Relaxed structures: Ni3Al4 with Fe on 7 of 24 Ni sites and Zn on 13 of 32 Al sites

The cell and atoms relaxed within their starting symmetry. The learned potential PET-MAD chose the sites of any additives.

The crystal (Al19Fe7Ni17Zn13), relaxed in r2SCAN:
56
Lattice="9.8386 -0.0214 -0.0035 -3.2997 9.2859 -0.0058 -3.2723 -4.6383 8.0517" pbc="T T T"
Al 4.948 0.001 -0.002
Zn 8.168 4.648 0.004
Al -3.234 9.26 0.029
Fe 7.455 0.094 0.119
Ni 3.981 2.259 0.064
Al 1.568 2.392 0.058
Zn 0.093 6.839 0.107
Ni -2.325 7.038 0.057
Ni 5.732 1.287 1.934
Al 0.037 3.451 1.907
Zn 6.437 5.659 1.919
Zn 1.527 5.801 1.876
Zn 1.744 -1.054 2.011
Al 3.201 1.025 1.992
Ni -2.362 3.374 2.028
Zn 4.968 3.623 2.002
Ni 3.938 5.906 1.994
Ni 5.701 8.016 1.965
Al 6.495 -1.104 2.098
Ni 2.527 3.467 2.06
Ni -0.972 5.743 2.107
Al -1.575 1.114 2.173
Fe 0.826 -2.241 3.945
Zn 5.007 -0.099 3.908
Ni 0.768 4.628 3.9
Al 3.302 -2.294 3.988
Al -0.04 0.029 3.973
Fe 4.088 2.149 3.957
Al -3.283 2.277 4.046
Al 1.628 2.329 4.029
Al 4.924 6.888 3.994
Fe -0.834 2.406 4.123
Zn 3.365 4.533 4.088
Al -1.729 4.669 4.091
Fe 2.473 6.816 4.057
Ni 2.458 0.015 4.17
Al 4.825 3.507 5.93
Ni -0.73 -1.25 6.019
Ni 4.217 -1.146 5.971
Al -3.209 -1.021 5.969
Ni 0.677 1.157 5.955
Ni 5.609 1.226 6.036
Al 1.567 5.679 5.957
Al -3.203 5.783 5.962
Ni -2.449 -3.348 6.101
Zn 1.708 -1.179 6.146
Zn -1.735 1.043 6.144
Ni -2.473 3.388 6.105
Al 0.048 3.559 6.059
Zn 3.174 1.167 6.203
Fe 5.564 -2.432 7.943
Fe -4.073 4.619 7.888
Al 3.153 -2.195 7.968
Zn 0.006 0.006 8.044
Zn 1.738 2.254 7.955
Ni -0.678 2.409 8.016
